Relaxed structures: InP/GaAs on In0.25Ga0.75As(001)

Each layer is strained to the substrate's lattice, and an alloy is one quasirandom cell.

A superlattice of the two layers (As6Ga6In6P6), relaxed in r2SCAN:
24
Lattice="4.0729 0 0 0 4.0729 0 0 0 34.7218" pbc="T T T"
In 0 0 0.757
P 2.036 0 2.263
In 2.036 2.036 3.77
P 0 2.036 5.276
In 0 0 6.782
P 2.036 0 8.287
In 2.036 2.037 9.793
P 0 2.037 11.299
In 0 0 12.805
P 2.036 0 14.31
In 2.036 2.036 15.815
P 0 2.036 17.332
Ga 0 0 18.61
As 2.036 0 19.997
Ga 2.036 2.036 21.382
As 0 2.036 22.77
Ga 0 0 24.157
As 2.036 0 25.544
Ga 2.036 2.036 26.932
As 0 2.036 28.319
Ga 0 0 29.706
As 2.036 0 31.095
Ga 2.036 2.036 32.484
As 0 2.036 33.86
